Relaxed structures from a DFT study of interstitial Cr in In3AlAs4 (P-43m)

They can include metastable forms and reference structures, such as a clean host or a free molecule. Learned potentials proposed many of the starting structures, and made any amorphous part.

A periodic cell (Al6As24CrIn18, charge +4, atomic moments summing to 2.1 μB), relaxed in r2SCAN+rVV10:
49
Lattice="-5.9727 -5.9727 5.9727 -5.9727 5.9727 5.9727 -5.9727 0 -11.9455" pbc="T T T"
As -7.343 1.399 -7.453
In -8.926 -2.774 -5.971
Al -11.906 0.042 -5.998
In -8.924 2.832 -5.97
Al -5.951 0.042 -5.94
As -10.438 -4.573 -4.583
As -7.336 -1.384 -4.498
As -10.511 1.401 -4.49
In -11.851 3.115 -3.075
In -8.886 0.038 -2.958
In -3.009 0.029 -2.981
In -11.971 -2.86 -2.897
As -16.408 -1.357 -1.372
As -10.413 -1.412 -1.424
As -4.539 -1.395 -1.436
As -13.386 1.404 -1.378
As -7.379 1.477 -1.409
As -10.526 4.518 -1.34
In -8.883 -2.955 0.032
Cr -14.904 0.031 -0.001
Al -11.774 0.033 0.01
Al -5.943 0.029 0.001
Al -0.109 0.033 0.001
In -8.893 3.001 0.051
As -10.485 -4.487 1.4
As -13.397 -1.355 1.381
As -7.343 -1.398 1.438
As -1.472 -1.415 1.433
As -4.504 1.477 1.409
As -7.379 4.626 1.449
As -10.446 1.46 1.468
In -6.038 2.943 2.891
In -5.958 -2.974 2.982
In -8.869 0.025 2.986
In -3.001 0.04 2.962
In -11.893 2.997 2.991
In -11.813 -3.028 3.085
In -14.919 0.004 3.181
As -7.402 -4.511 4.509
As -4.547 -1.383 4.506
As -10.475 -1.347 4.531
As -13.315 1.474 4.566
As -7.367 1.487 4.577
In -8.958 -2.972 5.923
In -8.971 3.019 5.938
Al -11.913 0.022 5.977
As -7.332 -1.454 7.321
As -10.507 1.474 7.384
In -8.904 0.009 8.775

A periodic cell (Al6As24CrIn18, charge +2, atomic moments summing to 3.3 μB), relaxed in r2SCAN+rVV10:
49
Lattice="-5.9727 -5.9727 5.9727 -5.9727 5.9727 5.9727 -5.9727 0 -11.9455" pbc="T T T"
As -7.409 1.395 -7.414
In -8.954 -2.927 -5.978
In -8.954 2.927 -5.977
Al -5.995 0.002 -5.949
As -13.327 -1.474 -4.588
As -4.559 1.451 -4.564
As -10.533 -4.576 -4.534
As -7.39 -1.444 -4.525
As -10.504 1.395 -4.539
In -11.904 3.015 -3.067
In -8.928 0.001 -2.982
In -3.025 0.013 -2.99
In -11.975 -2.963 -2.919
As -10.47 -1.44 -1.435
As -4.56 -1.424 -1.443
As -13.349 1.398 -1.439
As -7.407 1.44 -1.424
As -10.564 4.504 -1.388
In -8.936 -2.981 0.023
Cr -14.927 -0.002 -0.005
Al -11.846 -0.001 0.006
Al -5.972 0 -0.004
Al -0.091 -0.003 -0.005
In -8.947 2.983 0.015
As -13.36 -1.409 1.443
As -7.382 -1.429 1.434
As -1.475 -1.442 1.433
As -4.536 1.437 1.417
As -7.428 4.585 1.42
As -10.483 1.433 1.453
In -6.031 2.971 2.905
In -5.978 -3 2.982
In -8.906 0.014 2.985
In -3.016 0.001 2.978
In -11.934 2.971 2.986
In -11.875 -3.006 3.061
In -14.939 -0.019 3.118
As -7.425 -4.541 4.518
As -10.483 -1.383 4.545
As -4.553 -1.441 4.524
As -13.361 1.446 4.56
As -7.38 1.458 4.559
In -8.971 -2.993 5.95
Al -5.954 0.002 5.948
In -8.984 2.995 5.943
Al -11.941 0.001 5.973
As -10.522 1.444 7.386
In -8.937 -0.017 8.827
As -10.531 -1.409 10.501

A periodic cell (Al6As24CrIn18, atomic moments summing to 3.6 μB), relaxed in r2SCAN+rVV10:
49
Lattice="-5.9727 -5.9727 5.9727 -5.9727 5.9727 5.9727 -5.9727 0 -11.9455" pbc="T T T"
As -7.397 -1.424 -10.516
As -7.406 1.421 -7.399
In -8.963 -2.962 -6.053
Al -5.961 0.001 -5.982
In -8.97 2.986 -5.99
As -10.501 -4.547 -4.531
As -7.386 -1.438 -4.55
As -10.518 1.435 -4.547
As -4.541 1.417 -4.528
In -12.027 -2.957 -3.001
Cr -8.957 -3.012 -2.973
In -8.954 0.043 -2.982
In -2.964 0.012 -2.982
In -11.954 2.989 -2.995
As -10.533 -1.429 -1.418
As -4.519 -1.408 -1.414
As -13.375 1.418 -1.448
As -7.389 1.444 -1.424
As -10.539 4.508 -1.4
Al -11.963 0.004 0.01
Al -5.97 0.014 -0.001
In -8.942 2.99 0.016
In -8.945 -2.986 0.064
As -13.356 -1.465 1.407
As -7.391 -1.413 1.437
As -10.505 1.421 1.421
As -4.54 1.435 1.434
As -7.394 4.549 1.434
In -11.926 -2.981 2.991
In -5.973 -2.989 2.985
In -14.947 -0.145 2.973
In -8.96 0.003 2.99
In -2.979 0.004 2.98
In -11.866 2.991 3.007
In -5.972 2.98 2.985
As -10.515 -1.423 4.543
As -4.56 -1.403 4.529
As -13.387 1.392 4.518
As -7.403 1.437 4.539
As -7.39 -4.528 4.551
In -8.973 -3 5.962
Al -11.94 -0.002 5.978
Al -5.974 0.017 5.976
In -8.947 2.98 5.974
Al -5.971 5.967 5.972
As -7.431 -1.408 7.377
As -10.525 1.449 7.395
In -8.978 0.008 8.949
As -10.518 -1.425 10.512

A periodic cell (Al6As24CrIn18, charge -2, atomic moments summing to 3.2 μB), relaxed in r2SCAN+rVV10:
49
Lattice="-5.9727 -5.9727 5.9727 -5.9727 5.9727 5.9727 -5.9727 0 -11.9455" pbc="T T T"
As -7.349 1.518 -7.493
In -8.969 -2.736 -6.006
Al -5.905 0.179 -6.006
In -8.909 2.928 -5.954
As -7.326 -1.152 -4.596
As -10.526 1.488 -4.496
As -10.656 -4.762 -4.397
In -11.866 -2.907 -3.063
In -8.897 0.104 -2.97
In -11.944 3.118 -3.006
In -3.123 -0.073 -2.873
In -14.854 0.004 -2.909
As -4.837 -1.588 -1.611
As -10.31 -1.537 -1.482
As -13.047 1.274 -1.545
As -16.448 -1.412 -1.357
As -7.356 1.498 -1.385
As -10.502 4.537 -1.346
In -8.778 -3.024 0.032
Al -11.675 -0.092 -0.049
Al -5.894 -0.026 -0.035
Al -0.084 -0.067 0.061
In -8.926 2.986 0.08
Cr -14.447 0.748 0.447
As -10.429 -4.459 1.442
As -1.58 -1.477 1.411
As -13.315 -1.43 1.386
As -4.549 1.464 1.435
As -7.337 -1.39 1.48
As -10.396 1.366 1.46
As -7.422 4.565 1.53
In -12.785 2.304 2.144
In -11.892 -2.954 3.016
In -5.976 -2.99 3.038
In -2.991 0.058 2.992
In -5.96 3.01 3.039
In -8.888 -0.002 3.068
In -14.833 0.003 3.203
As -4.645 -1.283 4.533
As -7.417 -4.596 4.551
As -10.477 -1.414 4.61
As -7.445 1.527 4.615
As -13.163 1.415 4.671
In -9.181 3.058 5.9
In -8.922 -3.013 5.98
Al -6.025 0.107 6.012
Al -11.888 -0.041 6.133
As -7.404 -1.407 7.379
As -10.467 1.421 7.518

A periodic cell (Al6As24CrIn18, charge -4), relaxed in r2SCAN+rVV10:
49
Lattice="-5.9727 -5.9727 5.9727 -5.9727 5.9727 5.9727 -5.9727 0 -11.9455" pbc="T T T"
In -8.909 0.059 -8.974
As -7.28 1.519 -7.549
In -9.114 -2.872 -5.977
Al -5.92 0.142 -6
In -9.011 2.776 -6.012
Al -11.973 0.079 -5.905
As -7.422 -1.2 -4.637
As -4.554 1.535 -4.466
As -10.529 -5.007 -4.359
As -10.613 1.47 -4.4
In -11.674 -2.935 -3.204
In -14.834 -0.005 -2.951
In -3.133 -0.057 -2.906
In -8.957 0.026 -2.92
In -12.084 3.16 -2.88
As -4.811 -1.6 -1.625
As -16.446 -1.438 -1.419
As -10.488 -1.441 -1.358
As -13.151 1.249 -1.447
As -7.355 1.443 -1.385
As -10.433 4.576 -1.375
In -8.918 -2.993 0.045
Al -5.894 -0.046 -0.05
In -8.902 2.986 0.044
Al -11.789 0.067 0.193
Cr -14.289 0.751 0.617
As -13.389 -1.518 1.189
As -1.529 -1.421 1.336
As -7.367 -1.379 1.45
As -4.539 1.442 1.407
As -7.409 4.607 1.481
As -10.317 1.473 1.585
In -12.797 2.288 2.126
In -5.981 -2.952 2.993
In -12.05 -2.839 3.027
In -5.957 3.025 2.97
In -8.82 0.028 3.104
In -14.55 -0.115 3.218
As -7.405 -4.576 4.491
As -4.613 -1.285 4.512
As -10.483 -1.382 4.59
As -7.37 1.548 4.632
As -13.136 1.549 4.734
In -8.934 -3.013 5.938
In -9.138 3.078 5.889
Al -6.003 5.946 5.941
Al -11.856 0.037 6.114
As -7.402 -1.446 7.36
As -10.434 1.457 7.508

A periodic cell (Al6As24CrIn18, charge -4, atomic moments summing to 2.4 μB), relaxed in r2SCAN+rVV10:
49
Lattice="-5.9727 -5.9727 5.9727 -5.9727 5.9727 5.9727 -5.9727 0 -11.9455" pbc="T T T"
In -8.961 0.046 -8.942
As -7.363 1.411 -7.388
In -9.142 -3.073 -6.043
In -8.96 2.979 -6.021
Al -11.909 -5.88 -5.939
Al -6.08 -0.194 -5.914
As -7.602 -1.5 -4.546
As -10.547 1.495 -4.544
As -10.364 -4.714 -4.403
As -4.761 1.132 -4.31
In -11.935 -3.021 -3.101
In -11.951 3.084 -2.975
In -2.884 -0.07 -2.881
In -8.948 0.125 -2.946
Cr -8.711 -3.276 -2.802
As -4.599 -1.469 -1.52
As -10.487 -1.448 -1.508
As -10.495 4.655 -1.488
As -13.361 1.462 -1.439
As -7.332 1.533 -1.43
As -7.023 -3.513 -0.629
In -9.652 -3.958 -0.461
Al -11.898 -0.056 -0.076
In -9.01 3.045 -0.052
Al -6 -0.039 0.007
As -7.573 -1.492 1.238
As -13.386 -1.416 1.323
As -10.373 1.296 1.331
As -1.463 -1.366 1.408
As -4.542 1.457 1.41
As -7.393 4.562 1.386
In -6.011 -2.869 2.816
In -11.975 2.675 2.837
In -11.903 -2.862 2.915
In -8.757 -0.006 3.001
In -5.986 3.021 2.977
In -14.049 0.007 3.562
As -7.323 -4.453 4.521
As -4.615 -1.378 4.505
As -10.499 -1.319 4.51
As -7.409 1.551 4.639
Al -12.2 0.102 5.72
In -8.993 -2.95 5.896
Al -5.996 0.059 5.985
In -9.081 3.03 6.023
As -7.436 -1.401 7.369
As -10.581 1.363 7.377
In -8.961 0.067 8.947
As -10.515 -1.382 10.513

A periodic cell (Al6As24CrIn18, charge -4, atomic moments summing to 3.4 μB), relaxed in r2SCAN+rVV10:
49
Lattice="-5.9727 -5.9727 5.9727 -5.9727 5.9727 5.9727 -5.9727 0 -11.9455" pbc="T T T"
In -8.942 0.024 -8.961
As -7.361 1.421 -7.418
Al -11.916 -5.89 -5.953
In -9.093 -3.063 -6.015
Al -5.998 -0.098 -5.965
In -8.961 2.964 -6.029
As -7.476 -1.501 -4.568
As -10.528 1.447 -4.564
As -10.392 -4.699 -4.427
As -4.712 1.202 -4.28
In -11.944 -3.003 -3.109
In -8.927 0.061 -2.972
In -11.924 3.012 -2.955
Cr -8.751 -3.182 -2.864
In -2.88 -0.06 -2.885
As -10.491 -1.469 -1.487
As -4.574 -1.442 -1.487
As -10.467 4.622 -1.529
As -13.372 1.425 -1.429
As -7.372 1.495 -1.422
In -9.69 -4.048 -0.552
As -7.063 -3.416 -0.602
Al -11.914 -0.073 -0.06
Al -5.998 -0.037 0.026
In -9.057 2.998 -0.038
As -7.552 -1.475 1.287
As -13.397 -1.443 1.333
As -1.427 -1.409 1.418
As -10.429 1.287 1.389
As -4.538 1.459 1.415
As -7.422 4.56 1.362
In -5.997 -2.867 2.844
In -11.954 2.718 2.923
In -11.939 -2.88 2.959
In -8.79 -0.023 3.039
In -5.989 3.045 2.952
In -14.08 0.058 3.519
As -7.33 -4.452 4.522
As -4.584 -1.391 4.512
As -10.539 -1.318 4.544
As -7.402 1.563 4.616
Al -12.249 0.157 5.716
In -9 -2.94 5.899
Al -5.997 0.046 5.951
In -9.069 3.032 6.032
As -7.437 -1.393 7.352
As -10.583 1.371 7.378
In -8.968 0.052 8.936
As -10.519 -1.394 10.504

A periodic cell (Al6As24CrIn18, charge -3, atomic moments summing to 2.5 μB), relaxed in r2SCAN+rVV10:
49
Lattice="-5.9727 -5.9727 5.9727 -5.9727 5.9727 5.9727 -5.9727 0 -11.9455" pbc="T T T"
As -7.369 1.496 -7.504
Al -5.913 0.172 -6.021
In -8.939 2.925 -5.973
In -8.941 -2.755 -5.86
Al -11.957 0.048 -5.948
As -10.716 -4.744 -4.569
As -7.267 -1.142 -4.535
As -10.542 1.47 -4.498
In -11.832 -2.966 -3.069
In -14.839 -0.007 -2.964
In -8.894 0.112 -2.968
In -11.975 3.068 -2.968
In -3.167 -0.072 -2.943
As -4.825 -1.6 -1.625
As -10.38 -1.463 -1.473
As -13.227 1.335 -1.465
As -16.452 -1.409 -1.399
As -7.346 1.502 -1.383
As -10.497 4.551 -1.377
In -8.823 -2.947 0.045
Al -0.144 -0.061 -0.04
Al -11.774 -0.014 0.009
Al -5.885 -0.034 -0.046
In -8.918 3.006 0.062
Cr -14.372 0.745 0.695
As -13.316 -1.478 1.348
As -10.461 -4.434 1.412
As -4.533 1.445 1.422
As -7.3 -1.387 1.496
As -10.348 1.38 1.471
As -7.411 4.56 1.528
In -12.728 2.288 2.227
In -5.949 -3.018 3.029
In -11.912 -2.928 3.009
In -2.971 0.015 2.966
In -5.943 2.995 3.024
In -8.843 0.009 3.067
In -14.833 0.097 3.224
As -7.485 -4.592 4.472
As -4.569 -1.362 4.544
As -10.475 -1.394 4.595
As -7.398 1.507 4.627
As -13.167 1.465 4.776
In -9.162 3.045 5.884
In -8.925 -3.007 5.961
Al -11.883 -0.032 6.136
As -7.375 -1.444 7.37
As -7.526 4.468 7.352
As -10.452 1.409 7.488

A periodic cell (Al6As24CrIn18, charge -3, atomic moments summing to 3.6 μB), relaxed in r2SCAN+rVV10:
49
Lattice="-5.9727 -5.9727 5.9727 -5.9727 5.9727 5.9727 -5.9727 0 -11.9455" pbc="T T T"
As -7.352 1.522 -7.502
In -8.989 -2.691 -6.011
Al -5.898 0.193 -6.016
In -8.9 2.947 -5.952
As -7.323 -1.114 -4.597
As -10.531 1.51 -4.495
As -10.669 -4.818 -4.361
In -11.847 -2.907 -3.077
In -8.926 0.097 -2.967
In -11.944 3.169 -3.009
In -3.105 -0.08 -2.871
In -14.824 0.021 -2.869
As -4.841 -1.6 -1.636
As -10.314 -1.549 -1.464
As -13.005 1.299 -1.537
As -7.367 1.475 -1.379
As -16.439 -1.393 -1.341
As -10.483 4.547 -1.339
Al -5.896 -0.03 -0.061
In -8.758 -3.041 0.032
Al -11.68 -0.094 -0.037
Al -0.089 -0.077 0.071
In -8.924 2.966 0.096
Cr -14.504 0.768 0.385
As -10.407 -4.469 1.445
As -1.604 -1.49 1.384
As -13.317 -1.403 1.38
As -4.559 1.448 1.415
As -7.335 -1.381 1.465
As -10.421 1.381 1.483
As -7.404 4.531 1.539
In -12.835 2.316 2.117
In -11.913 -2.976 3.008
In -5.992 -2.993 3.025
In -2.991 0.055 2.979
In -8.898 -0.006 3.061
In -5.93 2.992 3.055
In -14.785 -0.004 3.215
As -4.673 -1.258 4.515
As -7.407 -4.591 4.562
As -10.474 -1.442 4.606
As -7.458 1.522 4.61
As -13.105 1.426 4.683
In -9.213 3.03 5.881
In -8.922 -3.017 5.991
Al -6.034 0.117 6.023
Al -11.87 -0.068 6.145
As -7.402 -1.397 7.396
As -10.46 1.405 7.537

A periodic cell (Al6As24CrIn18, charge -1, atomic moments summing to 2.7 μB), relaxed in r2SCAN+rVV10:
49
Lattice="-5.9727 -5.9727 5.9727 -5.9727 5.9727 5.9727 -5.9727 0 -11.9455" pbc="T T T"
As -7.391 1.435 -7.423
In -8.987 -2.733 -6.032
Al -5.952 0.063 -5.957
In -8.918 2.988 -5.967
Al -11.925 0.048 -5.949
As -10.603 -4.445 -4.682
As -13.318 -1.422 -4.53
As -7.356 -1.338 -4.525
As -10.482 1.455 -4.513
As -4.504 1.462 -4.537
In -11.905 -2.982 -2.966
In -14.87 0.026 -2.993
In -8.904 0.05 -2.955
In -11.937 3.038 -3.013
In -3.137 -0.095 -2.912
As -4.803 -1.607 -1.604
As -10.443 -1.441 -1.463
As -16.442 -1.392 -1.416
As -13.331 1.448 -1.422
As -7.367 1.453 -1.372
As -10.544 4.511 -1.359
Al -11.784 -0.01 0.036
Al -5.886 -0.047 -0.038
In -8.91 -2.926 0.066
In -8.88 3.039 0.052
Cr -14.372 0.565 0.707
As -13.212 -1.539 1.416
As -1.44 -1.405 1.39
As -10.334 1.391 1.435
As -4.525 1.464 1.403
As -7.351 -1.38 1.48
As -7.379 4.586 1.52
In -12.671 2.2 2.293
In -2.973 0.041 2.941
In -6 -3.04 2.971
In -5.946 2.982 3.008
In -11.851 -3.013 3.085
In -8.856 0.031 3.078
In -14.898 0.011 3.216
As -4.615 -1.348 4.446
As -7.487 -4.564 4.49
As -10.472 -1.379 4.594
As -7.382 1.514 4.635
As -13.295 1.446 4.749
Al -6.022 -5.926 5.91
In -9.072 3.122 5.894
In -8.914 -2.958 5.985
Al -11.883 0.01 6.089
As -10.434 1.464 7.434

A periodic cell (Al6As24CrIn18, charge -1, atomic moments summing to 3.9 μB), relaxed in r2SCAN+rVV10:
49
Lattice="-5.9727 -5.9727 5.9727 -5.9727 5.9727 5.9727 -5.9727 0 -11.9455" pbc="T T T"
In -8.944 0.005 -8.964
As -7.387 1.43 -7.412
In -8.985 -2.943 -6.035
Al -5.958 0.008 -5.98
In -8.957 2.975 -5.987
As -10.522 -4.573 -4.558
As -4.536 1.448 -4.551
As -7.382 -1.435 -4.544
As -10.515 1.431 -4.547
In -11.973 -2.957 -3.008
Cr -8.944 -3.038 -2.973
In -8.953 0.031 -2.977
In -2.974 0.028 -2.998
In -11.958 2.982 -2.994
As -10.547 -1.394 -1.403
As -4.527 -1.38 -1.409
As -13.399 1.443 -1.432
As -7.389 1.45 -1.424
As -10.54 4.508 -1.404
In -8.933 -2.977 0.014
Al -11.98 0.049 0.021
Al -5.968 0.025 0.006
In -8.955 2.978 0.019
As -13.372 -1.441 1.412
As -7.392 -1.418 1.431
As -10.515 1.421 1.44
As -4.533 1.428 1.432
As -7.405 4.543 1.437
In -11.934 -2.971 2.977
In -5.975 -2.993 2.985
In -14.954 -0.109 2.984
In -8.96 -0.006 2.994
In -11.866 2.992 3.025
In -5.964 2.987 2.968
As -7.382 -4.556 4.543
As -10.494 -1.453 4.55
As -4.576 -1.384 4.526
As -13.356 1.365 4.536
As -7.412 1.453 4.533
As -4.544 4.522 4.535
Al -5.981 5.921 5.949
In -8.947 -3.015 5.969
Al -11.917 -0.039 5.991
Al -5.993 0.032 5.973
In -8.97 2.988 5.966
As -7.42 -1.411 7.39
As -10.521 1.431 7.404
As -7.412 4.532 7.398
In -8.974 -0.001 8.964

A periodic cell (Al6As24CrIn18, charge +1, atomic moments summing to 3.9 μB), relaxed in r2SCAN+rVV10:
49
Lattice="-5.9727 -5.9727 5.9727 -5.9727 5.9727 5.9727 -5.9727 0 -11.9455" pbc="T T T"
As -7.39 1.406 -7.422
In -8.959 -2.928 -5.975
Al -5.97 0 -5.965
In -8.956 2.913 -5.977
As -4.533 1.427 -4.55
As -10.547 -4.518 -4.513
As -7.389 -1.426 -4.531
As -10.522 1.409 -4.527
In -8.944 0.002 -2.983
In -2.99 -0.002 -2.984
In -11.914 3.045 -3.043
In -11.975 -2.928 -2.933
In -5.924 2.941 -2.937
As -13.339 1.454 -1.461
As -10.486 -1.421 -1.416
As -4.543 -1.43 -1.435
As -7.408 1.423 -1.416
As -10.519 4.533 -1.411
In -8.946 -2.991 0.01
Cr -14.929 -0.011 -0.001
Al -11.908 0.008 0.004
Al -5.971 -0.011 -0.003
Al -0.031 0.009 -0.008
In -8.953 2.981 0.009
As -7.397 -1.43 1.43
As -1.454 -1.423 1.411
As -10.506 1.435 1.442
As -4.53 1.419 1.412
As -7.409 4.556 1.425
As -13.339 -1.461 1.451
In -6.013 2.938 2.929
In -5.977 -2.988 2.979
In -14.923 0 3.046
In -8.946 0.002 2.979
In -2.996 -0.002 2.978
In -11.937 2.984 2.988
As -7.406 -4.537 4.528
As -10.502 -1.415 4.541
As -4.553 -1.425 4.528
As -7.404 1.429 4.547
As -4.573 4.513 4.516
As -13.36 1.439 4.55
In -8.962 -2.993 5.961
Al -11.942 -0.005 5.971
Al -5.97 0.002 5.963
In -8.969 2.982 5.958
As -7.394 -1.441 7.379
As -10.524 1.439 7.392
In -8.959 -0.001 8.894

A periodic cell (Al6As24CrIn18, charge +3, atomic moments summing to 2.7 μB), relaxed in r2SCAN+rVV10:
49
Lattice="-5.9727 -5.9727 5.9727 -5.9727 5.9727 5.9727 -5.9727 0 -11.9455" pbc="T T T"
As -7.42 -1.418 -10.492
As -7.365 1.41 -7.428
In -8.923 -2.833 -5.974
Al -11.906 0.032 -5.987
In -8.928 2.881 -5.972
Al -5.955 0.032 -5.949
As -10.486 -4.542 -4.551
As -13.319 -1.438 -4.593
As -4.513 1.474 -4.576
As -7.341 -1.4 -4.511
As -10.489 1.408 -4.511
In -11.854 3.059 -3.051
In -8.89 0.023 -2.97
In -2.998 0.035 -2.981
In -11.969 -2.918 -2.925
As -16.454 -1.355 -1.385
As -10.44 -1.419 -1.445
As -4.53 -1.393 -1.432
As -13.338 1.427 -1.409
As -7.385 1.472 -1.414
As -10.516 4.536 -1.373
In -8.901 -2.945 0.02
Cr -14.9 0.041 0.002
Al -11.773 0.034 0.006
Al -5.944 0.031 0.001
Al -0.107 0.033 0.004
In -8.896 3.021 0.039
As -13.348 -1.357 1.394
As -7.353 -1.396 1.436
As -4.497 1.469 1.415
As -10.442 1.472 1.458
As -7.367 4.621 1.452
In -6.019 2.945 2.909
In -5.957 -2.97 2.98
In -8.88 0.035 2.985
In -2.995 0.026 2.978
In -11.893 3.002 2.995
In -11.83 -3.027 3.063
In -14.895 0.004 3.139
As -7.407 -4.501 4.519
As -10.485 -1.351 4.527
As -4.543 -1.398 4.521
As -13.325 1.482 4.564
As -7.365 1.478 4.579
In -8.957 -2.954 5.934
Al -11.912 0.037 5.977
In -8.954 3.03 5.952
As -10.497 1.483 7.387
In -8.928 0.008 8.813

A periodic cell (Al6As24CrIn18, charge +1, atomic moments summing to 3.9 μB), relaxed in r2SCAN+rVV10:
49
Lattice="-5.9727 -5.9727 5.9727 -5.9727 5.9727 5.9727 -5.9727 0 -11.9455" pbc="T T T"
In -8.924 0.021 -8.97
As -10.477 -1.394 -7.408
As -7.385 1.466 -7.42
In -8.924 -2.964 -5.993
Al -5.972 0.015 -6.008
In -8.957 3.004 -5.999
As -10.497 -4.502 -4.569
As -7.384 -1.398 -4.559
As -10.508 1.458 -4.565
As -4.523 1.455 -4.561
As -13.347 -1.396 -4.548
In -11.928 -2.968 -3.006
In -5.963 -2.956 -3.011
In -2.967 -0.068 -3.01
In -14.904 0.023 -2.991
In -8.958 0.022 -3.025
In -11.929 3.015 -3.006
In -6.054 3.006 -3.007
As -10.51 -1.395 -1.462
As -13.35 1.458 -1.451
As -10.5 4.577 -1.454
As -4.536 -1.427 -1.432
As -7.413 1.432 -1.44
In -8.938 -2.97 -0.11
Al -17.88 0.013 0.001
Al -11.931 0.023 -0.022
Al -5.942 0.037 -0.031
In -8.956 3.014 -0.034
As -13.38 -1.398 1.391
As -7.383 -1.417 1.409
As -1.412 -1.401 1.41
As -4.534 1.436 1.435
As -10.514 1.47 1.397
As -7.37 4.541 1.391
In -14.932 0.022 2.949
Cr -8.958 -2.975 2.999
In -5.861 -2.965 2.965
In -8.944 0.105 2.956
In -5.948 3.013 2.975
As -7.379 -4.522 4.516
As -10.505 -1.408 4.52
As -13.349 1.432 4.494
As -7.372 1.461 4.528
In -8.942 -2.968 6.039
Al -11.941 0.039 5.966
Al -5.954 0.021 5.954
In -8.925 3.009 5.956
As -10.471 1.436 7.371
As -10.499 -1.398 10.493

A periodic cell (Al12As48CrIn36, charge +2, atomic moments summing to 3.3 μB), relaxed in r2SCAN+rVV10:
97
Lattice="5.9727 11.9455 5.9727 5.9727 5.9727 -11.9455 -5.9727 11.9455 -5.9727" pbc="T T T"
As 1.402 19.353 -16.49
In 2.98 17.917 -14.829
As 4.517 13.364 -13.367
As 1.406 16.46 -13.354
As 4.56 19.358 -13.353
As 4.537 25.315 -13.349
Al 5.971 11.96 -11.938
In 2.985 14.926 -11.92
Al 0.005 17.919 -11.937
Al 5.972 17.906 -11.93
In 2.988 20.898 -11.92
Al 5.966 23.864 -11.946
As 4.531 10.522 -10.54
As 1.42 13.353 -10.501
As 7.399 13.38 -10.515
As -1.455 16.498 -10.527
As 4.543 16.483 -10.509
As 1.426 19.337 -10.51
As 7.396 19.344 -10.518
As 4.544 22.457 -10.508
As 7.373 25.289 -10.496
In 0.006 8.954 -8.961
In 8.955 11.964 -8.955
In 5.972 14.932 -8.952
In 0.055 15.011 -9.004
In 2.993 17.92 -8.958
In 8.937 17.915 -8.959
In 0.006 20.902 -8.957
In 5.969 20.897 -8.958
In 2.983 23.887 -8.961
In 5.957 26.87 -8.96
In 5.92 9.039 -8.908
In 2.997 11.948 -8.944
As 4.553 7.379 -7.418
As 1.446 10.494 -7.409
As 7.426 10.523 -7.386
As -1.404 13.381 -7.401
As 4.555 13.367 -7.398
As 1.442 16.495 -7.375
As 7.395 16.489 -7.398
As 4.546 19.341 -7.4
As 10.498 19.354 -7.413
As 1.43 22.46 -7.404
As 7.396 22.457 -7.401
As 4.541 25.31 -7.403
In 3.013 8.956 -5.975
Al 0.085 11.941 -5.966
Al 5.975 11.943 -5.963
Cr -2.988 11.963 -5.973
In 3.008 14.925 -5.97
In 8.934 14.927 -5.972
In -2.985 15.061 -5.97
Al 0.005 17.932 -5.973
Al 5.968 17.913 -5.973
Al 11.861 17.913 -5.976
In 2.985 20.9 -5.993
In 8.94 20.897 -5.975
Al 5.972 23.888 -5.983
As 1.438 7.396 -4.569
As 4.562 22.439 -4.563
As -1.417 10.494 -4.544
As 4.555 10.509 -4.543
As 1.446 13.382 -4.531
As 7.398 13.366 -4.539
As -1.4 16.511 -4.517
As 4.553 16.484 -4.545
As 10.499 16.471 -4.54
As 1.451 19.341 -4.547
As 7.394 19.342 -4.547
In 2.99 23.891 -3.087
In 2.99 5.992 -2.982
In 3.005 11.941 -2.988
In 0.013 14.926 -2.976
In 5.972 14.924 -2.988
In 2.987 17.892 -2.992
In 8.945 17.916 -2.997
In -0.057 20.84 -3.032
In 0.052 8.896 -2.939
As 1.399 4.564 -1.45
As 4.57 19.314 -1.451
As 4.547 7.406 -1.424
As 1.431 10.528 -1.431
As 4.548 13.37 -1.427
As 1.433 16.483 -1.423
As 7.402 16.484 -1.436
As 1.413 22.442 -1.434
In 2.987 8.958 0.003
Al 5.973 11.935 -0.013
In 2.985 14.918 -0.002
In 8.958 14.927 -0.022
Al 5.98 17.893 0.001
In 2.985 20.773 -0.004
As 4.542 10.531 1.433
As 7.383 13.388 1.41
As 4.541 16.481 1.421
In 5.958 14.926 2.98
In 2.985 17.892 2.986
